Relaxed surfaces of Fe6CoAl (P4/mmm)

Miller indices refer to the conventional cell with roughly a = 4.0 Å, c = 5.8 Å. A slab's termination, or an adsorbate's site, needn't be the most stable one. Unless it was free, the lattice is the bulk crystal's, which may come from another functional.

A (001) slab with H added as an adsorbate (8 Al, 8 Co, 48 Fe and 1 H atoms, net moment 133.6 μB), relaxed in RPBE with the first 32 atoms held:
65
Lattice="8.1037 0 0 0 8.1037 0 0 0 24.4396" pbc="T T F"
Al 2.026 2.026 5.847
Al 6.078 2.026 5.847
Al 2.026 6.078 5.847
Al 6.078 6.078 5.847
Fe 0 0 5.934
Fe 4.052 0 5.934
Fe 0 4.052 5.934
Fe 4.052 4.052 5.934
Fe 2.026 0 7.322
Fe 6.078 0 7.322
Fe 0 2.026 7.322
Fe 4.052 2.026 7.322
Fe 2.026 4.052 7.322
Fe 6.078 4.052 7.322
Fe 0 6.078 7.322
Fe 4.052 6.078 7.322
Co 0 0 8.78
Co 4.052 0 8.78
Fe 2.026 2.026 8.78
Fe 6.078 2.026 8.78
Co 0 4.052 8.78
Co 4.052 4.052 8.78
Fe 2.026 6.078 8.78
Fe 6.078 6.078 8.78
Fe 2.026 0 10.2
Fe 6.078 0 10.2
Fe 0 2.026 10.2
Fe 4.052 2.026 10.2
Fe 2.026 4.052 10.2
Fe 6.078 4.052 10.2
Fe 0 6.078 10.2
Fe 4.052 6.078 10.2
Fe 0.004 0.004 11.744
Fe 4.053 0.003 11.743
Al 2.022 2.022 11.725
Al 6.075 2.024 11.732
Fe 0.003 4.053 11.743
Fe 4.053 4.053 11.742
Al 2.024 6.075 11.732
Al 6.077 6.077 11.722
Fe 2.03 0.002 13.277
Fe 0.002 2.03 13.277
Fe 4.036 2.027 13.272
Fe 2.027 4.036 13.272
Fe 6.087 4.053 13.263
Fe 4.053 6.087 13.263
Fe 8.097 6.088 13.266
Fe 6.088 8.097 13.266
Co 0.005 0.005 14.726
Co 4.074 0.003 14.716
Fe 2.014 2.014 14.737
Fe 6.065 2.023 14.685
Co 0.003 4.074 14.716
Co 4.07 4.07 14.7
Fe 2.023 6.065 14.685
Fe 6.075 6.075 14.697
Fe 4.019 2.116 16.121
Fe 7.996 2.114 16.113
Fe 2.116 4.019 16.121
Fe 6.117 3.993 16.112
Fe 3.993 6.117 16.112
Fe 8.07 6.127 16.11
Fe 2.114 7.996 16.113
Fe 6.127 8.07 16.11
H 2.137 2.137 16.512

A (001) slab with H added as an adsorbate (8 Al, 8 Co, 48 Fe and 1 H atoms, net moment 134.2 μB), relaxed in RPBE with the first 32 atoms held:
65
Lattice="8.1037 0 0 0 8.1037 0 0 0 24.4396" pbc="T T F"
Al 2.026 2.026 5.847
Al 6.078 2.026 5.847
Al 2.026 6.078 5.847
Al 6.078 6.078 5.847
Fe 0 0 5.934
Fe 4.052 0 5.934
Fe 0 4.052 5.934
Fe 4.052 4.052 5.934
Fe 2.026 0 7.322
Fe 6.078 0 7.322
Fe 0 2.026 7.322
Fe 4.052 2.026 7.322
Fe 2.026 4.052 7.322
Fe 6.078 4.052 7.322
Fe 0 6.078 7.322
Fe 4.052 6.078 7.322
Co 0 0 8.78
Co 4.052 0 8.78
Fe 2.026 2.026 8.78
Fe 6.078 2.026 8.78
Co 0 4.052 8.78
Co 4.052 4.052 8.78
Fe 2.026 6.078 8.78
Fe 6.078 6.078 8.78
Fe 2.026 0 10.2
Fe 6.078 0 10.2
Fe 0 2.026 10.2
Fe 4.052 2.026 10.2
Fe 2.026 4.052 10.2
Fe 6.078 4.052 10.2
Fe 0 6.078 10.2
Fe 4.052 6.078 10.2
Fe 4.05 0 11.745
Al 2.027 2.027 11.731
Al 6.079 2.027 11.728
Fe 0 4.05 11.745
Fe 4.054 4.054 11.749
Al 2.027 6.079 11.728
Al 6.075 6.075 11.724
Fe 8.1 8.1 11.741
Fe 2.03 -0.001 13.271
Fe -0.001 2.03 13.271
Fe 4.06 2.03 13.271
Fe 2.03 4.06 13.271
Fe 6.076 4.054 13.277
Fe 4.054 6.076 13.277
Fe 8.098 6.061 13.266
Fe 6.061 8.098 13.266
Co 4.034 0.002 14.74
Fe 2.035 2.035 14.673
Fe 6.095 2.016 14.702
Co 0.002 4.034 14.74
Co 4.054 4.054 14.748
Fe 2.016 6.095 14.702
Fe 6.076 6.076 14.715
Co 8.085 8.085 14.676
Fe 6.101 0.025 16.115
Fe 4.061 1.984 16.091
Fe 6.113 4.012 16.093
Fe 1.984 4.061 16.091
Fe 0.025 6.101 16.115
Fe 4.012 6.113 16.093
Fe 1.889 0.089 16.186
Fe 0.089 1.889 16.186
H 0.96 0.96 17.357

A (001) slab with H added as an adsorbate (8 Al, 8 Co, 48 Fe and 1 H atoms, net moment 134.5 μB), relaxed in RPBE with the first 32 atoms held:
65
Lattice="8.1037 0 0 0 8.1037 0 0 0 24.4396" pbc="T T F"
Al 2.026 2.026 5.847
Al 6.078 2.026 5.847
Al 2.026 6.078 5.847
Al 6.078 6.078 5.847
Fe 0 0 5.934
Fe 4.052 0 5.934
Fe 0 4.052 5.934
Fe 4.052 4.052 5.934
Fe 2.026 0 7.322
Fe 6.078 0 7.322
Fe 0 2.026 7.322
Fe 4.052 2.026 7.322
Fe 2.026 4.052 7.322
Fe 6.078 4.052 7.322
Fe 0 6.078 7.322
Fe 4.052 6.078 7.322
Co 0 0 8.78
Co 4.052 0 8.78
Fe 2.026 2.026 8.78
Fe 6.078 2.026 8.78
Co 0 4.052 8.78
Co 4.052 4.052 8.78
Fe 2.026 6.078 8.78
Fe 6.078 6.078 8.78
Fe 2.026 0 10.2
Fe 6.078 0 10.2
Fe 0 2.026 10.2
Fe 4.052 2.026 10.2
Fe 2.026 4.052 10.2
Fe 6.078 4.052 10.2
Fe 0 6.078 10.2
Fe 4.052 6.078 10.2
Fe 0 0 11.748
Al 2.025 2.025 11.727
Al 6.079 2.025 11.727
Fe 4.052 4.052 11.739
Al 2.025 6.079 11.727
Al 6.079 6.079 11.727
Fe 4.052 0 11.751
Fe 0 4.052 11.751
Fe 2.01 0 13.273
Fe 6.093 0 13.273
Fe 0 2.01 13.273
Fe 4.052 2.033 13.266
Fe 2.033 4.052 13.266
Fe 6.071 4.052 13.266
Fe 0 6.093 13.273
Fe 4.052 6.071 13.266
Co 4.052 0 14.709
Fe 2.036 2.036 14.694
Fe 6.068 2.036 14.694
Co 0 4.052 14.709
Co 4.052 4.052 14.732
Fe 2.036 6.068 14.694
Fe 6.068 6.068 14.694
Co 0 0 14.797
Fe 2.124 0 16.107
Fe 5.98 0 16.107
Fe 4.052 2.029 16.127
Fe 0 2.124 16.107
Fe 2.029 4.052 16.127
Fe 6.075 4.052 16.127
Fe 0 5.98 16.107
Fe 4.052 6.075 16.127
H 0 0 16.505

A (001) slab with O added as an adsorbate (8 Al, 8 Co, 48 Fe and 1 O atoms, net moment 134.5 μB), relaxed in RPBE with the first 32 atoms held:
65
Lattice="8.1037 0 0 0 8.1037 0 0 0 24.4396" pbc="T T F"
Al 2.026 2.026 5.847
Al 6.078 2.026 5.847
Al 2.026 6.078 5.847
Al 6.078 6.078 5.847
Fe 0 0 5.934
Fe 4.052 0 5.934
Fe 0 4.052 5.934
Fe 4.052 4.052 5.934
Fe 2.026 0 7.322
Fe 6.078 0 7.322
Fe 0 2.026 7.322
Fe 4.052 2.026 7.322
Fe 2.026 4.052 7.322
Fe 6.078 4.052 7.322
Fe 0 6.078 7.322
Fe 4.052 6.078 7.322
Co 0 0 8.78
Co 4.052 0 8.78
Fe 2.026 2.026 8.78
Fe 6.078 2.026 8.78
Co 0 4.052 8.78
Co 4.052 4.052 8.78
Fe 2.026 6.078 8.78
Fe 6.078 6.078 8.78
Fe 2.026 0 10.2
Fe 6.078 0 10.2
Fe 0 2.026 10.2
Fe 4.052 2.026 10.2
Fe 2.026 4.052 10.2
Fe 6.078 4.052 10.2
Fe 0 6.078 10.2
Fe 4.052 6.078 10.2
Fe 4.055 0.003 11.744
Fe 8.101 0.003 11.744
Al 2.026 2.026 11.723
Al 6.078 2.025 11.727
Fe 4.055 4.048 11.744
Fe 8.101 4.048 11.744
Al 2.026 6.077 11.735
Al 6.078 6.077 11.723
Fe 2.026 0.02 13.263
Fe 6.078 0.004 13.278
Fe 4.057 2.026 13.278
Fe 8.099 2.026 13.278
Fe 2.026 4.032 13.263
Fe 6.078 4.046 13.278
Fe 4.072 6.077 13.264
Fe 8.084 6.077 13.264
Fe 2.026 6.077 14.597
Co 4.053 0 14.729
Co 8.103 0 14.729
Fe 2.026 2.025 14.723
Fe 6.078 2.024 14.721
Co 0 4.05 14.73
Co 4.052 4.05 14.73
Fe 6.078 6.077 14.724
Fe 0.046 2.021 16.116
Fe 4.006 2.021 16.116
Fe 2.026 4.077 16.146
Fe 6.078 4.095 16.113
Fe 0.024 6.078 16.146
Fe 4.028 6.078 16.146
Fe 2.026 8.079 16.145
Fe 6.078 8.056 16.118
O 2.026 6.078 16.759

A (001) slab with O added as an adsorbate (8 Al, 8 Co, 48 Fe and 1 O atoms, net moment 134.7 μB), relaxed in RPBE with the first 32 atoms held:
65
Lattice="8.1037 0 0 0 8.1037 0 0 0 24.4396" pbc="T T F"
Al 2.026 2.026 5.847
Al 6.078 2.026 5.847
Al 2.026 6.078 5.847
Al 6.078 6.078 5.847
Fe 0 0 5.934
Fe 4.052 0 5.934
Fe 0 4.052 5.934
Fe 4.052 4.052 5.934
Fe 2.026 0 7.322
Fe 6.078 0 7.322
Fe 0 2.026 7.322
Fe 4.052 2.026 7.322
Fe 2.026 4.052 7.322
Fe 6.078 4.052 7.322
Fe 0 6.078 7.322
Fe 4.052 6.078 7.322
Co 0 0 8.78
Co 4.052 0 8.78
Fe 2.026 2.026 8.78
Fe 6.078 2.026 8.78
Co 0 4.052 8.78
Co 4.052 4.052 8.78
Fe 2.026 6.078 8.78
Fe 6.078 6.078 8.78
Fe 2.026 0 10.2
Fe 6.078 0 10.2
Fe 0 2.026 10.2
Fe 4.052 2.026 10.2
Fe 2.026 4.052 10.2
Fe 6.078 4.052 10.2
Fe 0 6.078 10.2
Fe 4.052 6.078 10.2
Fe 0 0 11.738
Fe 4.052 0 11.746
Al 2.028 2.028 11.728
Al 6.075 2.028 11.728
Fe 0 4.052 11.746
Fe 4.052 4.052 11.748
Al 2.028 6.075 11.728
Al 6.075 6.075 11.728
Fe 2.039 0 13.262
Fe 6.065 0 13.262
Fe 0 2.039 13.263
Fe 4.052 2.035 13.28
Fe 2.035 4.052 13.279
Fe 6.069 4.052 13.279
Fe 0 6.065 13.262
Fe 4.052 6.069 13.279
Co 0 0 14.61
Co 4.052 0 14.748
Fe 2.021 2.021 14.705
Fe 6.082 2.021 14.705
Co 0 4.052 14.748
Fe 2.021 6.083 14.704
Fe 6.083 6.083 14.704
Co 4.052 4.052 14.76
Fe 4.052 1.97 16.109
Fe 1.971 4.053 16.108
Fe 6.133 4.053 16.108
Fe 4.052 6.133 16.109
Fe 1.997 0 16.161
Fe 6.107 0 16.161
Fe 0 1.996 16.16
Fe 0 6.107 16.161
O 0 0.001 16.778

A (001) slab (8 Al, 8 Co and 48 Fe atoms, net moment 134.5 μB), relaxed in RPBE with the first 32 atoms held:
64
Lattice="8.1037 0 0 0 8.1037 0 0 0 24.4396" pbc="T T F"
Al 2.026 2.026 5.847
Al 6.078 2.026 5.847
Al 2.026 6.078 5.847
Al 6.078 6.078 5.847
Fe 0 0 5.934
Fe 4.052 0 5.934
Fe 0 4.052 5.934
Fe 4.052 4.052 5.934
Fe 2.026 0 7.322
Fe 6.078 0 7.322
Fe 0 2.026 7.322
Fe 4.052 2.026 7.322
Fe 2.026 4.052 7.322
Fe 6.078 4.052 7.322
Fe 0 6.078 7.322
Fe 4.052 6.078 7.322
Co 0 0 8.78
Co 4.052 0 8.78
Fe 2.026 2.026 8.78
Fe 6.078 2.026 8.78
Co 0 4.052 8.78
Co 4.052 4.052 8.78
Fe 2.026 6.078 8.78
Fe 6.078 6.078 8.78
Fe 2.026 0 10.2
Fe 6.078 0 10.2
Fe 0 2.026 10.2
Fe 4.052 2.026 10.2
Fe 2.026 4.052 10.2
Fe 6.078 4.052 10.2
Fe 0 6.078 10.2
Fe 4.052 6.078 10.2
Fe -0.001 0 11.745
Fe 4.052 0 11.745
Al 2.026 2.026 11.725
Al 6.078 2.026 11.725
Fe 0 4.051 11.745
Fe 4.052 4.051 11.745
Al 2.026 6.078 11.726
Al 6.078 6.078 11.725
Fe 2.026 0.001 13.27
Fe 6.078 0.001 13.271
Fe -0.001 2.026 13.271
Fe 4.053 2.026 13.271
Fe 2.026 4.052 13.27
Fe 6.078 4.052 13.271
Fe -0.001 6.078 13.27
Fe 4.052 6.078 13.27
Co 0.001 -0.001 14.731
Co 4.051 -0.001 14.731
Fe 2.026 2.027 14.703
Fe 6.078 2.027 14.705
Co 0.001 4.053 14.732
Co 4.051 4.053 14.732
Fe 2.026 6.079 14.701
Fe 6.078 6.079 14.703
Fe 0.005 2.025 16.11
Fe 4.047 2.025 16.11
Fe 2.026 4.059 16.11
Fe 6.078 4.059 16.11
Fe 0.005 6.078 16.11
Fe 4.047 6.078 16.11
Fe 2.026 8.102 16.111
Fe 6.078 8.102 16.11
